Relaxed structures from a DFT study of the coincidence interface of Al-terminated θ-CuAl2(001) with Ta-terminated WC-type TaN(0001)

They can include metastable forms and reference structures, such as a clean host or a free molecule. Learned potentials proposed many of the starting structures, and made any amorphous part.

A periodic cell (Al62Cu31N45Ta60), relaxed in r2SCAN with the first 48 atoms held:
198
Lattice="6.0007 6.0007 0 -12.0015 6.0007 0 -0.606 -0.1212 23.9864" pbc="T T T"
Cu -5.901 4.81 0.956
Cu -2.119 8.592 0.954
Cu -1.66 2.664 1.134
Cu 0.031 4.351 1.138
Cu -10.863 5.702 1.057
Cu -9.004 7.556 1.052
Al -3.794 3.675 1.347
Al -8.391 5.079 1.316
Al -3.814 6.517 1.303
Al -0.982 6.486 1.328
Al 1.763 6.913 1.313
Al -7.09 9.76 1.275
Al -6.525 7.131 1.413
Al -4.448 9.22 1.415
Al 0.665 2.027 1.519
Al 2.387 4.179 1.514
Al 4.504 6.298 1.509
Al -0.2 8.895 2.434
N -9.244 5.205 21.403
N -12.043 5.995 21.449
N -4.458 6.418 21.439
N -7.236 7.208 21.43
N -10.034 8.004 21.448
N -5.248 9.198 21.431
N -0.849 2.811 21.502
N -3.647 3.6 21.452
N -6.449 4.395 21.472
N 1.171 4.793 21.493
N -1.64 5.608 21.451
N 3.167 6.791 21.494
N 0.359 7.603 21.478
N -2.434 8.411 21.473
N -8.046 10.007 21.459
Ta -4.007 1.992 22.926
Ta -2.058 4.021 22.935
Ta -4.83 4.807 22.889
Ta -7.667 5.622 22.874
Ta -0.032 5.969 22.922
Ta -10.415 6.375 22.857
Ta -2.847 6.792 22.888
Ta -8.406 8.381 22.893
Ta -3.663 9.628 22.876
Ta -6.42 10.367 22.897
Ta -1.217 1.165 22.973
Ta 0.796 3.179 22.971
Ta 2.786 5.175 23.022
Ta -5.641 7.603 22.953
Ta -0.816 8.777 23.012
Cu -2.805 1.979 3.044
Cu -8.179 8.399 3.022
Cu -5.724 10.856 3.031
Cu -5.253 5.264 3.143
Cu 0.623 5.488 3.081
Cu -2.56 8.008 3.184
Al -1.346 3.975 3.58
Al -9.633 6.283 3.65
Al -0.517 1.14 4.068
Al 1.491 3.168 4.059
Al -6.432 7.162 4.333
Al -7.682 10.341 4.313
Al -4.529 3.145 4.437
Al -7.685 4.31 4.367
Al -3.23 5.954 4.435
Al 2.49 6.147 4.436
Al -4.482 9.137 4.369
Al -0.493 7.221 4.503
Cu -8.583 8.044 5.331
Cu -2.451 2.21 5.401
Cu 0.417 5.096 5.446
Cu -5.448 11.22 5.386
Cu -5.488 5.171 5.518
Cu -2.533 8.147 5.59
Al -6.515 9.136 6.337
Al 2.484 4.096 6.511
Al 4.486 6.139 6.541
Al -0.42 3.054 6.633
Al -3.39 4.202 6.615
Al -7.583 6.023 6.652
Al -10.522 7.136 6.66
Al 1.417 7.14 6.715
Al -4.592 7.232 6.672
Al -0.49 9.09 6.693
Al -3.48 10.155 6.848
Al -1.504 6.159 6.852
Cu -2.478 2.104 7.783
Cu -8.421 8.096 7.758
Cu -5.585 11.086 7.837
Cu -5.493 5.063 7.895
Cu 0.525 5.069 7.867
Cu -2.514 8.131 8.051
Al 3.92 4.557 8.781
Al -6.021 8.772 8.842
Al -4.653 2.808 8.88
Al 1.523 3.014 9.003
Al -2.586 4.907 9.062
Al -0.536 1.137 9.16
Al -9.827 6.282 9.309
Al -6.959 6.375 9.379
Al -4.184 7.084 9.441
Al -7.167 3.546 9.488
Al 1.981 6.277 9.49
Cu -0.62 6.85 9.484
Cu -3.722 9.7 9.769
Cu -0.392 4.247 9.949
Cu -2.426 2.509 10.07
Cu -8.327 8.332 10.135
Cu -4.951 4.865 10.214
Cu -6.056 10.785 10.187
Al -1.567 5.63 11.848
Al 0.316 7.6 11.847
Al -0.873 2.871 11.942
Al -3.646 3.599 11.944
Al 1.151 4.833 11.895
Al -9.305 5.199 11.899
Al 3.108 6.891 11.92
Al -10.018 8.055 11.909
Al -2.443 8.415 11.865
Al -5.188 9.161 11.899
Al -7.985 10.094 11.862
Al -0.047 0.216 12.013
Al -6.536 4.436 11.99
Al -4.438 6.445 11.991
Al -7.231 7.196 11.988
Ta -1.249 1.223 14.224
Ta -4.062 2.011 14.199
Ta 0.776 3.205 14.201
Ta -2.039 4.021 14.203
Ta -4.841 4.81 14.234
Ta 2.774 5.213 14.172
Ta -7.642 5.61 14.198
Ta -0.03 6.007 14.203
Ta -10.416 6.412 14.201
Ta -2.824 6.808 14.193
Ta -5.635 7.615 14.197
Ta -8.426 8.42 14.225
Ta -0.84 8.803 14.206
Ta -3.628 9.606 14.211
Ta -6.42 10.416 14.21
N -0.846 2.824 15.677
N -3.649 3.614 15.675
N -6.449 4.414 15.677
N 1.164 4.812 15.664
N -9.246 5.218 15.672
N -1.641 5.623 15.673
N -12.042 6.023 15.669
N -4.441 6.42 15.674
N 3.149 6.818 15.672
N -7.241 7.218 15.672
N 0.349 7.616 15.677
N -10.041 8.024 15.674
N -2.441 8.41 15.672
N -5.242 9.22 15.67
N -8.04 10.027 15.669
Ta -1.241 1.213 17.119
Ta -4.041 2.007 17.117
Ta 0.761 3.212 17.116
Ta -2.04 4.01 17.115
Ta -4.839 4.807 17.114
Ta 2.761 5.212 17.113
Ta -7.639 5.609 17.107
Ta -0.037 6.008 17.115
Ta -10.441 6.414 17.107
Ta -2.837 6.808 17.111
Ta -5.637 7.61 17.107
Ta -8.438 8.414 17.109
Ta -0.839 8.807 17.116
Ta -3.638 9.609 17.106
Ta -6.44 10.415 17.107
N -0.841 2.81 18.577
N -3.641 3.605 18.57
N -6.442 4.404 18.565
N 1.161 4.809 18.577
N -9.242 5.209 18.551
N -1.638 5.608 18.569
N -12.047 6.014 18.561
N -4.441 6.409 18.562
N 3.159 6.808 18.578
N -7.241 7.211 18.555
N 0.36 7.607 18.575
N -10.045 8.016 18.561
N -2.437 8.408 18.565
N -5.242 9.21 18.555
N -8.045 10.016 18.564
Ta -1.24 1.205 20.039
Ta -4.039 1.999 20.031
Ta 0.76 3.205 20.038
Ta -2.038 4.002 20.026
Ta -4.84 4.801 20.014
Ta 2.762 5.204 20.04
Ta -7.637 5.601 19.999
Ta -0.035 6.003 20.03
Ta -10.442 6.407 19.997
Ta -2.836 6.804 20.014
Ta -5.639 7.604 20.007
Ta -8.439 8.407 20.008
Ta -0.837 8.802 20.036
Ta -3.636 9.602 20
Ta -6.441 10.405 20.008

A periodic cell (Al62Cu31N45Ta60), relaxed in r2SCAN with the first 48 atoms held:
198
Lattice="6.0007 6.0007 0 -12.0015 6.0007 0 -0.606 -0.1212 23.9864" pbc="T T T"
Cu -5.901 4.81 0.956
Cu -2.119 8.592 0.954
Cu -1.66 2.664 1.134
Cu 0.031 4.351 1.138
Cu -10.863 5.702 1.057
Cu -9.004 7.556 1.052
Al -3.794 3.675 1.347
Al -8.391 5.079 1.316
Al -3.814 6.517 1.303
Al -0.982 6.486 1.328
Al 1.763 6.913 1.313
Al -7.09 9.76 1.275
Al -6.525 7.131 1.413
Al -4.448 9.22 1.415
Al 0.665 2.027 1.519
Al 2.387 4.179 1.514
Al 4.504 6.298 1.509
Al -0.2 8.895 2.434
N -9.244 5.205 21.403
N -12.043 5.995 21.449
N -4.458 6.418 21.439
N -7.236 7.208 21.43
N -10.034 8.004 21.448
N -5.248 9.198 21.431
N -0.849 2.811 21.502
N -3.647 3.6 21.452
N -6.449 4.395 21.472
N 1.171 4.793 21.493
N -1.64 5.608 21.451
N 3.167 6.791 21.494
N 0.359 7.603 21.478
N -2.434 8.411 21.473
N -8.046 10.007 21.459
Ta -4.007 1.992 22.926
Ta -2.058 4.021 22.935
Ta -4.83 4.807 22.889
Ta -7.667 5.622 22.874
Ta -0.032 5.969 22.922
Ta -10.415 6.375 22.857
Ta -2.847 6.792 22.888
Ta -8.406 8.381 22.893
Ta -3.663 9.628 22.876
Ta -6.42 10.367 22.897
Ta -1.217 1.165 22.973
Ta 0.796 3.179 22.971
Ta 2.786 5.175 23.022
Ta -5.641 7.603 22.953
Ta -0.816 8.777 23.012
Cu -2.797 1.976 3.042
Cu -8.175 8.401 3.024
Cu -5.719 10.854 3.032
Cu -5.258 5.275 3.136
Cu 0.63 5.484 3.085
Cu -2.555 8.023 3.189
Al -1.337 3.974 3.588
Al -9.625 6.286 3.655
Al -0.506 1.138 4.073
Al 1.503 3.169 4.073
Al -6.421 7.175 4.333
Al -7.666 10.337 4.324
Al -4.523 3.142 4.41
Al -7.688 4.306 4.371
Al -3.24 5.967 4.413
Al 2.508 6.141 4.436
Al -4.472 9.145 4.375
Al -0.482 7.225 4.501
Cu -8.562 8.048 5.339
Cu -2.432 2.209 5.397
Cu -5.433 11.231 5.39
Cu 0.445 5.108 5.46
Cu -5.492 5.176 5.504
Cu -2.527 8.135 5.608
Al -6.495 9.149 6.347
Al 2.5 4.095 6.528
Al -3.405 4.183 6.561
Al 4.501 6.153 6.564
Al -0.4 3.084 6.658
Al -7.591 6.004 6.652
Al -10.519 7.166 6.659
Al -4.585 7.238 6.707
Al 1.437 7.163 6.705
Al -0.484 9.093 6.682
Al -1.528 6.098 6.798
Al -3.477 10.136 6.866
Cu -2.458 2.143 7.785
Cu -8.399 8.087 7.763
Cu -5.451 5.077 7.868
Cu 0.561 5.111 7.902
Cu -5.559 11.132 7.851
Cu -2.486 8.099 8.085
Al 4.011 4.482 8.766
Al -5.836 8.798 8.8
Al -4.685 2.827 8.869
Al 1.55 3.035 9.029
Al -2.742 4.8 9.017
Al -0.519 1.146 9.191
Al -9.731 6.27 9.273
Al -6.857 6.484 9.331
Al -7.221 3.779 9.366
Al 2.195 6.335 9.389
Al -0.688 6.789 9.403
Al -4.062 7.093 9.667
Cu -3.678 9.731 9.797
Cu -0.504 4.159 9.879
Cu -2.472 2.482 10.089
Cu -8.293 8.319 10.15
Cu -5.013 4.872 10.203
Cu -6.01 10.765 10.216
Al -7.981 10.093 11.846
Al -0.897 2.872 11.947
Al -3.686 3.656 11.944
Al 1.109 4.834 11.854
Al -9.316 5.191 11.908
Al -1.656 5.635 11.856
Al 3.08 6.898 11.936
Al 0.298 7.6 11.905
Al -10.006 8.047 11.898
Al -2.468 8.378 11.884
Al -5.133 9.049 11.881
Al -0.053 0.232 12.013
Al -6.523 4.432 11.989
Cu -4.387 6.429 12.032
Al -7.131 7.135 11.963
Ta -1.255 1.221 14.227
Ta -4.065 2.013 14.206
Ta 0.771 3.206 14.189
Ta -2.045 4.02 14.209
Ta -4.845 4.809 14.237
Ta 2.77 5.21 14.166
Ta -7.646 5.606 14.198
Ta -0.04 6.001 14.202
Ta -10.417 6.413 14.198
Ta -2.83 6.804 14.218
Ta -5.631 7.609 14.206
Ta -8.419 8.411 14.21
Ta -0.85 8.803 14.206
Ta -3.628 9.608 14.224
Ta -6.413 10.411 14.193
N -0.846 2.821 15.677
N -3.653 3.615 15.681
N -6.452 4.414 15.679
N 1.162 4.809 15.66
N -9.249 5.219 15.677
N -1.644 5.618 15.681
N -12.044 6.02 15.663
N -4.443 6.416 15.675
N 3.146 6.814 15.672
N -7.242 7.213 15.67
N 0.346 7.612 15.678
N -10.04 8.025 15.667
N -2.446 8.409 15.68
N -5.242 9.219 15.67
N -8.039 10.024 15.657
Ta -1.242 1.21 17.118
Ta -4.043 2.005 17.118
Ta 0.761 3.211 17.112
Ta -2.04 4.007 17.118
Ta -4.841 4.805 17.116
Ta 2.76 5.21 17.109
Ta -7.641 5.609 17.108
Ta -0.038 6.006 17.116
Ta -10.443 6.414 17.105
Ta -2.838 6.806 17.115
Ta -5.64 7.609 17.106
Ta -8.439 8.413 17.103
Ta -0.84 8.805 17.118
Ta -3.64 9.609 17.109
Ta -6.441 10.413 17.102
N -0.841 2.808 18.577
N -3.641 3.603 18.572
N -6.443 4.403 18.567
N 1.161 4.807 18.575
N -9.243 5.21 18.552
N -1.638 5.606 18.572
N -12.048 6.012 18.56
N -4.443 6.408 18.564
N 3.158 6.806 18.577
N -7.242 7.21 18.555
N 0.359 7.606 18.576
N -10.045 8.016 18.559
N -2.438 8.407 18.567
N -5.244 9.209 18.555
N -8.046 10.015 18.561
Ta -1.24 1.204 20.038
Ta -4.039 1.998 20.031
Ta 0.76 3.204 20.036
Ta -2.038 4.001 20.027
Ta -4.84 4.8 20.015
Ta 2.762 5.203 20.039
Ta -7.638 5.601 20
Ta -0.035 6.002 20.03
Ta -10.443 6.407 19.996
Ta -2.837 6.803 20.015
Ta -5.64 7.603 20.007
Ta -8.44 8.406 20.006
Ta -0.837 8.801 20.037
Ta -3.637 9.602 20
Ta -6.442 10.405 20.007

A periodic cell (Al62Cu31N45Ta60), relaxed in r2SCAN with the first 48 atoms held:
198
Lattice="6.0007 6.0007 0 -12.0015 6.0007 0 -0.606 -0.1212 23.9864" pbc="T T T"
Cu -5.901 4.81 0.956
Cu -2.119 8.592 0.954
Cu -1.66 2.664 1.134
Cu 0.031 4.351 1.138
Cu -10.863 5.702 1.057
Cu -9.004 7.556 1.052
Al -3.794 3.675 1.347
Al -8.391 5.079 1.316
Al -3.814 6.517 1.303
Al -0.982 6.486 1.328
Al 1.763 6.913 1.313
Al -7.09 9.76 1.275
Al -6.525 7.131 1.413
Al -4.448 9.22 1.415
Al 0.665 2.027 1.519
Al 2.387 4.179 1.514
Al 4.504 6.298 1.509
Al -0.2 8.895 2.434
N -9.244 5.205 21.403
N -12.043 5.995 21.449
N -4.458 6.418 21.439
N -7.236 7.208 21.43
N -10.034 8.004 21.448
N -5.248 9.198 21.431
N -0.849 2.811 21.502
N -3.647 3.6 21.452
N -6.449 4.395 21.472
N 1.171 4.793 21.493
N -1.64 5.608 21.451
N 3.167 6.791 21.494
N 0.359 7.603 21.478
N -2.434 8.411 21.473
N -8.046 10.007 21.459
Ta -4.007 1.992 22.926
Ta -2.058 4.021 22.935
Ta -4.83 4.807 22.889
Ta -7.667 5.622 22.874
Ta -0.032 5.969 22.922
Ta -10.415 6.375 22.857
Ta -2.847 6.792 22.888
Ta -8.406 8.381 22.893
Ta -3.663 9.628 22.876
Ta -6.42 10.367 22.897
Ta -1.217 1.165 22.973
Ta 0.796 3.179 22.971
Ta 2.786 5.175 23.022
Ta -5.641 7.603 22.953
Ta -0.816 8.777 23.012
Cu -2.797 1.972 3.041
Cu -8.175 8.399 3.021
Cu -5.717 10.852 3.032
Cu -5.253 5.273 3.138
Cu 0.624 5.486 3.083
Cu -2.548 8.017 3.189
Al -1.342 3.974 3.581
Al -9.626 6.284 3.655
Al -0.503 1.139 4.069
Al 1.5 3.168 4.066
Al -6.418 7.175 4.329
Al -7.67 10.336 4.318
Al -4.517 3.148 4.41
Al -7.681 4.308 4.366
Al -3.234 5.964 4.421
Al 2.503 6.139 4.432
Al -4.467 9.142 4.375
Al -0.475 7.232 4.507
Cu -8.565 8.044 5.335
Cu -2.433 2.209 5.392
Cu -5.438 11.226 5.386
Cu 0.438 5.109 5.458
Cu -5.489 5.175 5.511
Cu -2.514 8.147 5.606
Al -6.501 9.143 6.343
Al 2.492 4.09 6.513
Al -0.394 3.069 6.636
Al -3.404 4.184 6.572
Al -7.579 6.015 6.646
Al 4.497 6.145 6.552
Al -10.514 7.146 6.659
Al -4.576 7.249 6.669
Al 1.435 7.158 6.7
Al -0.47 9.11 6.696
Al -1.538 6.106 6.806
Al -3.468 10.151 6.852
Cu -2.451 2.132 7.778
Cu -8.405 8.084 7.763
Cu -5.567 11.096 7.837
Cu -5.447 5.098 7.888
Cu 0.553 5.097 7.897
Cu -2.43 8.146 8.081
Al -4.662 2.828 8.846
Al 3.972 4.49 8.755
Al -5.95 8.757 8.829
Al 1.54 3.007 9.01
Al -2.697 4.76 9.037
Al -0.528 1.124 9.173
Al -9.798 6.261 9.305
Al 2.177 6.331 9.399
Al -6.929 6.386 9.375
Al -0.672 6.775 9.396
Al -4.108 7.049 9.447
Al -7.173 3.647 9.586
Cu -3.724 9.682 9.766
Cu -0.462 4.162 9.902
Cu -2.455 2.46 10.087
Cu -8.293 8.316 10.149
Cu -4.975 4.861 10.218
Cu -6.045 10.765 10.186
Al -0.891 2.865 11.95
Al -3.678 3.617 11.947
Al 1.122 4.841 11.863
Al -9.201 5.155 11.891
Al -1.573 5.64 11.867
Al 3.083 6.891 11.935
Al 0.29 7.709 11.893
Al -10.014 8.043 11.895
Al -2.434 8.453 11.906
Al -5.178 9.161 11.907
Al -7.986 10.089 11.858
Al -0.037 0.207 12.009
Cu -6.571 4.362 12.004
Al -4.478 6.416 11.997
Al -7.19 7.099 11.978
Ta -1.25 1.222 14.225
Ta -4.06 2.014 14.213
Ta 0.775 3.205 14.194
Ta -2.041 4.024 14.201
Ta -4.849 4.805 14.23
Ta 2.766 5.215 14.167
Ta -7.64 5.598 14.208
Ta -0.032 6.014 14.2
Ta -10.41 6.403 14.189
Ta -2.832 6.811 14.193
Ta -5.639 7.616 14.203
Ta -8.422 8.413 14.213
Ta -0.848 8.807 14.234
Ta -3.64 9.606 14.226
Ta -6.425 10.416 14.208
N -0.846 2.824 15.675
N -3.652 3.616 15.679
N -6.449 4.413 15.681
N 1.162 4.812 15.66
N -9.247 5.215 15.676
N -1.641 5.623 15.673
N -12.043 6.022 15.666
N -4.446 6.417 15.674
N 3.149 6.815 15.675
N -7.242 7.216 15.671
N 0.349 7.618 15.685
N -10.04 8.023 15.665
N -2.447 8.411 15.681
N -5.248 9.221 15.678
N -8.044 10.024 15.663
Ta -1.241 1.212 17.118
Ta -4.041 2.007 17.121
Ta 0.761 3.212 17.112
Ta -2.04 4.01 17.115
Ta -4.84 4.807 17.115
Ta 2.76 5.211 17.112
Ta -7.641 5.609 17.108
Ta -0.038 6.007 17.116
Ta -10.442 6.414 17.104
Ta -2.839 6.807 17.112
Ta -5.64 7.61 17.109
Ta -8.44 8.413 17.105
Ta -0.84 8.805 17.122
Ta -3.642 9.609 17.111
Ta -6.442 10.415 17.106
N -0.841 2.81 18.576
N -3.641 3.605 18.572
N -6.442 4.404 18.568
N 1.161 4.808 18.576
N -9.244 5.21 18.552
N -1.639 5.607 18.57
N -12.048 6.014 18.561
N -4.442 6.409 18.563
N 3.159 6.807 18.578
N -7.243 7.21 18.556
N 0.359 7.606 18.578
N -10.046 8.016 18.559
N -2.439 8.407 18.568
N -5.244 9.21 18.557
N -8.047 10.015 18.563
Ta -1.24 1.205 20.039
Ta -4.039 1.999 20.032
Ta 0.76 3.204 20.037
Ta -2.038 4.002 20.026
Ta -4.84 4.8 20.015
Ta 2.762 5.204 20.04
Ta -7.638 5.601 20
Ta -0.035 6.002 20.03
Ta -10.443 6.407 19.996
Ta -2.837 6.804 20.014
Ta -5.64 7.604 20.008
Ta -8.44 8.407 20.007
Ta -0.837 8.801 20.038
Ta -3.637 9.602 20.001
Ta -6.442 10.405 20.008

A periodic cell (Al62Cu31N45Ta60), relaxed in r2SCAN with the first 48 atoms held:
198
Lattice="6.0007 6.0007 0 -12.0015 6.0007 0 -0.606 -0.1212 23.9864" pbc="T T T"
Cu -5.901 4.81 0.956
Cu -2.119 8.592 0.954
Cu -1.66 2.664 1.134
Cu 0.031 4.351 1.138
Cu -10.863 5.702 1.057
Cu -9.004 7.556 1.052
Al -3.794 3.675 1.347
Al -8.391 5.079 1.316
Al -3.814 6.517 1.303
Al -0.982 6.486 1.328
Al 1.763 6.913 1.313
Al -7.09 9.76 1.275
Al -6.525 7.131 1.413
Al -4.448 9.22 1.415
Al 0.665 2.027 1.519
Al 2.387 4.179 1.514
Al 4.504 6.298 1.509
Al -0.2 8.895 2.434
N -9.244 5.205 21.403
N -12.043 5.995 21.449
N -4.458 6.418 21.439
N -7.236 7.208 21.43
N -10.034 8.004 21.448
N -5.248 9.198 21.431
N -0.849 2.811 21.502
N -3.647 3.6 21.452
N -6.449 4.395 21.472
N 1.171 4.793 21.493
N -1.64 5.608 21.451
N 3.167 6.791 21.494
N 0.359 7.603 21.478
N -2.434 8.411 21.473
N -8.046 10.007 21.459
Ta -4.007 1.992 22.926
Ta -2.058 4.021 22.935
Ta -4.83 4.807 22.889
Ta -7.667 5.622 22.874
Ta -0.032 5.969 22.922
Ta -10.415 6.375 22.857
Ta -2.847 6.792 22.888
Ta -8.406 8.381 22.893
Ta -3.663 9.628 22.876
Ta -6.42 10.367 22.897
Ta -1.217 1.165 22.973
Ta 0.796 3.179 22.971
Ta 2.786 5.175 23.022
Ta -5.641 7.603 22.953
Ta -0.816 8.777 23.012
Cu -2.789 1.981 3.048
Cu -8.169 8.403 3.021
Cu -5.711 10.855 3.03
Cu -5.242 5.274 3.136
Cu 0.639 5.474 3.096
Cu -2.538 8.009 3.184
Al -1.329 3.976 3.584
Al -9.619 6.297 3.647
Al -0.502 1.146 4.063
Al 1.508 3.172 4.085
Al -6.403 7.181 4.327
Al -7.664 10.349 4.309
Al -4.504 3.155 4.415
Al -7.662 4.333 4.369
Al -3.212 5.961 4.423
Al 2.515 6.156 4.442
Al -4.442 9.16 4.367
Al -0.457 7.228 4.506
Cu -8.54 8.055 5.334
Cu -2.414 2.222 5.411
Cu -5.414 11.25 5.378
Cu 0.471 5.128 5.491
Cu -5.465 5.193 5.508
Cu -2.49 8.158 5.589
Al -6.473 9.172 6.33
Al 2.537 4.118 6.521
Al -3.378 4.204 6.578
Al 4.524 6.175 6.554
Al -10.489 7.187 6.643
Al -6.437 3.119 6.674
Al -0.374 3.107 6.686
Al -7.551 6.018 6.682
Al 1.468 7.172 6.726
Al -4.553 7.268 6.661
Al -1.502 6.114 6.823
Al -3.446 10.16 6.838
Cu -2.432 2.17 7.807
Cu -8.351 8.117 7.752
Cu -5.532 11.151 7.825
Cu -5.395 5.119 7.88
Cu 0.606 5.124 7.946
Cu -2.419 8.148 8.051
Al 4.031 4.529 8.753
Al -5.849 8.816 8.798
Al -4.692 2.793 8.897
Al 1.603 3.009 8.986
Al -2.675 4.682 9.072
Al -0.456 1.173 9.19
Al -9.615 6.208 9.193
Al -7.232 3.866 9.31
Al -6.813 6.508 9.381
Al -0.717 6.765 9.425
Al -4.034 7.036 9.444
Al 2.176 6.292 9.557
Cu -3.667 9.654 9.833
Cu -0.437 4.068 9.888
Cu -2.466 2.374 10.117
Cu -8.278 8.36 10.144
Cu -4.964 4.861 10.224
Cu -5.937 10.81 10.176
Al 3.967 4.207 11.814
Al 1.131 4.844 11.891
Al -9.345 5.205 11.894
Al -1.579 5.603 11.878
Al 0.389 7.542 11.893
Al -10.035 8.059 11.873
Al -2.433 8.388 11.866
Al -5.206 9.158 11.906
Al -0.131 0.238 12.001
Al -0.945 2.833 11.965
Al -3.643 3.546 11.951
Al -6.556 4.407 11.967
Al -4.456 6.441 11.995
Cu 2.99 6.792 11.976
Al -7.25 7.183 11.989
Ta -1.265 1.222 14.23
Ta -4.06 2.005 14.23
Ta 0.759 3.206 14.188
Ta -2.051 4.025 14.218
Ta -4.846 4.801 14.227
Ta 2.761 5.209 14.192
Ta -7.65 5.603 14.188
Ta -0.042 6.001 14.222
Ta -10.428 6.416 14.188
Ta -2.835 6.805 14.198
Ta -5.646 7.612 14.193
Ta -8.439 8.427 14.212
Ta -0.843 8.793 14.195
Ta -3.636 9.606 14.213
Ta -6.437 10.417 14.202
N -0.855 2.823 15.68
N -3.655 3.613 15.683
N -6.455 4.409 15.671
N 1.154 4.81 15.671
N -9.254 5.218 15.665
N -1.649 5.622 15.686
N -12.051 6.023 15.664
N -4.449 6.416 15.673
N 3.14 6.813 15.679
N -7.251 7.218 15.663
N 0.346 7.611 15.686
N -10.048 8.024 15.666
N -2.445 8.408 15.669
N -5.251 9.219 15.665
N -8.046 10.025 15.671
Ta -1.245 1.21 17.12
Ta -4.046 2.006 17.124
Ta 0.756 3.21 17.115
Ta -2.045 4.009 17.122
Ta -4.845 4.807 17.114
Ta 2.756 5.209 17.117
Ta -7.645 5.608 17.101
Ta -0.043 6.006 17.123
Ta -10.447 6.413 17.101
Ta -2.843 6.807 17.113
Ta -5.644 7.609 17.103
Ta -8.443 8.411 17.105
Ta -0.844 8.806 17.116
Ta -3.644 9.609 17.102
Ta -6.444 10.413 17.104
N -9.246 5.209 18.547
N -0.844 2.809 18.579
N -3.645 3.605 18.574
N -6.446 4.404 18.564
N 1.158 4.807 18.579
N -1.643 5.608 18.574
N -12.05 6.012 18.56
N -4.446 6.409 18.561
N 3.156 6.806 18.581
N -7.245 7.21 18.552
N 0.355 7.607 18.579
N -10.048 8.014 18.559
N -2.441 8.408 18.564
N -5.246 9.209 18.553
N -8.048 10.013 18.563
Ta -1.241 1.204 20.04
Ta -4.041 1.999 20.033
Ta 0.759 3.203 20.038
Ta -2.04 4.002 20.028
Ta -4.842 4.801 20.015
Ta 2.76 5.203 20.041
Ta -7.64 5.601 19.998
Ta -0.037 6.003 20.032
Ta -10.444 6.406 19.995
Ta -2.839 6.804 20.014
Ta -5.641 7.603 20.006
Ta -8.441 8.406 20.006
Ta -0.839 8.802 20.036
Ta -3.638 9.602 19.998
Ta -6.443 10.404 20.007
